Relaxed crystal structures

CsVO2(SeO3) (P21), relaxed in r2SCAN:
{"group": "P2_1", "cell": {"a": 7.915, "b": 7.906, "c": 9.498, "beta": 92.66}, "sites": [["Cs", "2a", 0.0923, 0, 0.1337], ["Cs", "2a", 0.3779, 0.2344, 0.609], ["V", "2a", 0.08, 0.5425, 0.2691], ["V", "2a", 0.429, 0.6756, 0.7645], ["Se", "2a", 0.1193, 0.7433, 0.5534], ["Se", "2a", 0.3822, 0.4643, 0.0716], ["O", "2a", 0.0042, 0.1034, 0.5427], ["O", "2a", 0.0278, 0.3092, 0.3338], ["O", "2a", 0.067, 0.1343, 0.8273], ["O", "2a", 0.187, 0.4049, 0.1267], ["O", "2a", 0.2235, 0.5978, 0.6615], ["O", "2a", 0.2421, 0.6716, 0.2897], ["O", "2a", 0.3299, 0.5036, 0.9003], ["O", "2a", 0.4185, 0.8626, 0.6879], ["O", "2a", 0.4223, 0.0716, 0.3083], ["O", "2a", 0.4723, 0.2656, 0.0587]]}

CsVO3 (Pbcm), relaxed in r2SCAN:
{"group": "Pbcm", "cell": {"a": 5.455, "b": 12.302, "c": 5.785}, "sites": [["Cs", "4d", 0.9138, 0.4024, 0.25], ["V", "4d", 0.4488, 0.1721, 0.25], ["O", "4d", 0.1507, 0.1531, 0.25], ["O", "4d", 0.5892, 0.0548, 0.25], ["O", "4c", 0.5408, 0.25, 0]]}

CsVTeO6 (Ima2), relaxed in r2SCAN:
{"group": "Ima2", "cell": {"a": 7.116, "b": 9.886, "c": 7.302}, "sites": [["Cs", "4b", 0.25, 0.6196, 0], ["V", "4b", 0.25, 0.2395, 0.2756], ["Te", "4a", 0, 0, -0.0088], ["O", "4b", 0.25, 0.9216, -0.0093], ["O", "4b", 0.25, 0.3145, 0.9848], ["O", "8c", 0.0625, 0.1258, 0.1796], ["O", "8c", 0.0641, 0.1261, 0.8026]]}

CsVMoO6 (Ima2), relaxed in r2SCAN:
{"group": "Ima2", "cell": {"a": 7.203, "b": 10.202, "c": 7.243}, "sites": [["Cs", "4b", 0.25, 0.6203, 0], ["V", "4b", 0.25, 0.2667, 0.2618], ["Mo", "4a", 0, 0, 0.0023], ["O", "4b", 0.25, 0.9375, 0.97], ["O", "4b", 0.25, 0.3053, 0.9678], ["O", "8c", 0.0677, 0.1241, 0.1588], ["O", "8c", 0.0678, 0.1249, 0.7859]]}

CsVWO6 (Ima2), relaxed in r2SCAN:
{"group": "Ima2", "cell": {"a": 7.205, "b": 10.047, "c": 7.335}, "sites": [["Cs", "4b", 0.25, 0.6217, 0], ["V", "4b", 0.25, 0.2589, 0.2665], ["W", "4a", 0, 0, -0.0033], ["O", "4b", 0.25, 0.9348, 0.9716], ["O", "4b", 0.25, 0.3111, 0.9685], ["O", "8c", 0.0686, 0.1256, 0.1585], ["O", "8c", 0.0685, 0.1258, 0.7909]]}

CsVTeO6 (C2), relaxed in r2SCAN:
{"group": "C2", "cell": {"a": 12.322, "b": 7.194, "c": 12.283, "beta": 109.89}, "sites": [["Cs", "4c", 0.4369, 0, 0.8034], ["Cs", "4c", 0.945, 0.0004, 0.323], ["V", "2a", 0, 0.0009, 0], ["V", "2b", 0, 0.5426, 0.5], ["V", "4c", 0.7706, 0.2282, 0.4995], ["Te", "4c", 0.2505, 0.2493, -0.0001], ["Te", "4c", 0.251, 0.0001, 0.258], ["O", "4c", 0.0925, 0.1854, 0.9654], ["O", "4c", 0.0917, 0.8139, 0.9663], ["O", "4c", 0.0938, 0.003, 0.1519], ["O", "4c", 0.2893, -0.0012, 0.9647], ["O", "4c", 0.2894, 0.1928, 0.1616], ["O", "4c", 0.2863, 0.8036, 0.1619], ["O", "4c", 0.5936, 0.1865, 0.4737], ["O", "4c", 0.5975, 0.8125, 0.4738], ["O", "4c", 0.5894, -0.0065, 0.658], ["O", "4c", 0.7845, 0.006, 0.4721], ["O", "4c", 0.7841, 0.1984, 0.6591], ["O", "4c", 0.7913, 0.8095, 0.6591]]}

CsVTeO6 (C2), relaxed in HSE06:
{"group": "C2", "cell": {"a": 12.303, "b": 7.191, "c": 12.237, "beta": 109.98}, "sites": [["Cs", "4c", 0.4369, 0, 0.8035], ["Cs", "4c", 0.9446, 0.0008, 0.3211], ["V", "2a", 0, 0.001, 0], ["V", "2b", 0, 0.5454, 0.5], ["V", "4c", 0.7716, 0.2274, 0.4994], ["Te", "4c", 0.2505, 0.2494, -0.0001], ["Te", "4c", 0.251, 0.0003, 0.258], ["O", "4c", 0.0928, 0.1846, 0.9655], ["O", "4c", 0.092, 0.815, 0.9664], ["O", "4c", 0.0939, 0.0032, 0.1507], ["O", "4c", 0.2886, -0.001, 0.9652], ["O", "4c", 0.2887, 0.1921, 0.1612], ["O", "4c", 0.2858, 0.805, 0.1614], ["O", "4c", 0.592, 0.1867, 0.4731], ["O", "4c", 0.5983, 0.8111, 0.4732], ["O", "4c", 0.59, -0.0072, 0.6575], ["O", "4c", 0.7851, 0.0089, 0.4712], ["O", "4c", 0.7835, 0.1972, 0.6589], ["O", "4c", 0.7915, 0.8113, 0.659]]}

CsVWO6 (C2), relaxed in r2SCAN:
{"group": "C2", "cell": {"a": 12.524, "b": 7.282, "c": 12.359, "beta": 110.53}, "sites": [["Cs", "4c", 0.4375, 0, 0.8003], ["Cs", "4c", 0.9401, 0.0003, 0.3182], ["V", "2a", 0, 0.0471, 0], ["V", "2b", 0, 0.5422, 0.5], ["V", "4c", 0.7718, 0.2222, 0.503], ["W", "4c", 0.2645, 0.2705, 0.0087], ["W", "4c", 0.2481, -0.0104, 0.2579], ["O", "4c", 0.0912, 0.1916, 0.969], ["O", "4c", 0.0903, 0.8209, 0.9629], ["O", "4c", 0.0962, 0.001, 0.1498], ["O", "4c", 0.2798, 0.0029, 0.9669], ["O", "4c", 0.2823, 0.1798, 0.1551], ["O", "4c", 0.2804, 0.8109, 0.1542], ["O", "4c", 0.591, 0.1837, 0.471], ["O", "4c", 0.598, 0.8058, 0.4698], ["O", "4c", 0.5958, 0.9908, 0.6528], ["O", "4c", 0.7839, 0.0037, 0.4711], ["O", "4c", 0.78, 0.1824, 0.6557], ["O", "4c", 0.7851, 0.812, 0.6541]]}

CsVWO6 (P1), relaxed in r2SCAN:
{"group": "P1", "cell": {"a": 7.183, "b": 7.263, "c": 12.379, "alpha": 90, "beta": 106.99, "gamma": 119.77}, "sites": [["Cs", "1a", 0.875, 0.4375, 0.8003], ["Cs", "1a", 0.1304, 0.569, 0.1968], ["Cs", "1a", 0.8835, 0.9418, 0.318], ["Cs", "1a", 0.1202, 0.0635, 0.6787], ["V", "1a", 0.0085, 0.05, 0.0103], ["V", "1a", 0.0126, 0.5493, 0.5086], ["V", "1a", 0.5401, 0.9952, 0.4998], ["V", "1a", 0.4546, 0.4509, 0.4925], ["W", "1a", 0.5186, 0.532, 0.0042], ["W", "1a", 0.4655, 0.0041, 0.9867], ["W", "1a", 0.5143, 0.2483, 0.2596], ["W", "1a", 0.5176, 0.7506, 0.7431], ["O", "1a", 0.1755, 0.2817, 0.969], ["O", "1a", 0.8034, 0.0917, 0.0288], ["O", "1a", 0.175, 0.9149, 0.9644], ["O", "1a", 0.8095, 0.7263, 0.0334], ["O", "1a", 0.1806, 0.0987, 0.1505], ["O", "1a", 0.8027, 0.9041, 0.8464], ["O", "1a", 0.5518, 0.2811, 0.9635], ["O", "1a", 0.4279, 0.7199, 0.0295], ["O", "1a", 0.5549, 0.4598, 0.1518], ["O", "1a", 0.4258, 0.8973, 0.8415], ["O", "1a", 0.5512, 0.0911, 0.1511], ["O", "1a", 0.4323, 0.5311, 0.8433], ["O", "1a", 0.1803, 0.7782, 0.4705], ["O", "1a", 0.8096, 0.5869, 0.526], ["O", "1a", 0.195, 0.4108, 0.4701], ["O", "1a", 0.8009, 0.2069, 0.5269], ["O", "1a", 0.1862, 0.5915, 0.6531], ["O", "1a", 0.811, 0.3977, 0.3446], ["O", "1a", 0.5654, 0.7886, 0.4683], ["O", "1a", 0.4261, 0.219, 0.5251], ["O", "1a", 0.5554, 0.9631, 0.6525], ["O", "1a", 0.4354, 0.4033, 0.3412], ["O", "1a", 0.5669, 0.5964, 0.6516], ["O", "1a", 0.4298, 0.0304, 0.3434]]}

Cs3V5O14 (P31m), relaxed in r2SCAN:
{"group": "P31m", "cell": {"a": 8.666, "c": 5.886}, "sites": [["Cs", "3c", 0.6184, 0, 0.97], ["V", "3c", 0.2305, 0, 0.4674], ["V", "2b", "1/3", "2/3", 0.4497], ["O", "3c", 0.2563, 0, 0.7365], ["O", "2b", "1/3", "2/3", 0.7257], ["O", "3c", 0.8333, 0, 0.4142], ["O", "6d", 0.4604, 0.1691, 0.3483]]}

CsVWO6 (P41), relaxed in r2SCAN:
{"group": "P4_1", "cell": {"a": 7.106, "c": 10.551}, "sites": [["Cs", "4a", 0.7545, 0.2528, 0.635], ["V", "4a", 0.9895, 0.243, 0.0142], ["W", "4a", 0.51, 0.2433, 0.0047], ["O", "4a", 0.7498, 0.244, 0.931], ["O", "4a", 0.7499, 0.2425, 0.2851], ["O", "4a", 0.9378, 0.0643, 0.109], ["O", "4a", 0.934, 0.4309, 0.109], ["O", "4a", 0.5547, 0.055, 0.1098], ["O", "4a", 0.5573, 0.4388, 0.1101]]}

CsVWO6 (Cm), relaxed in r2SCAN:
{"group": "Cm", "cell": {"a": 9.375, "b": 3.711, "c": 8.44, "beta": 101.74}, "sites": [["Cs", "2a", 0, 0, 0], ["V", "2a", 0.1682, 0, 0.623], ["W", "2a", 0.8393, 0, 0.4046], ["O", "2a", -0.0024, 0, 0.6513], ["O", "2a", 0.2643, 0, 0.8052], ["O", "2a", 0.3213, 0, 0.4615], ["O", "2a", 1.0119, 0, 0.3548], ["O", "2a", 0.73, 0, 0.2122], ["O", "2a", 0.693, 0, 0.5624]]}
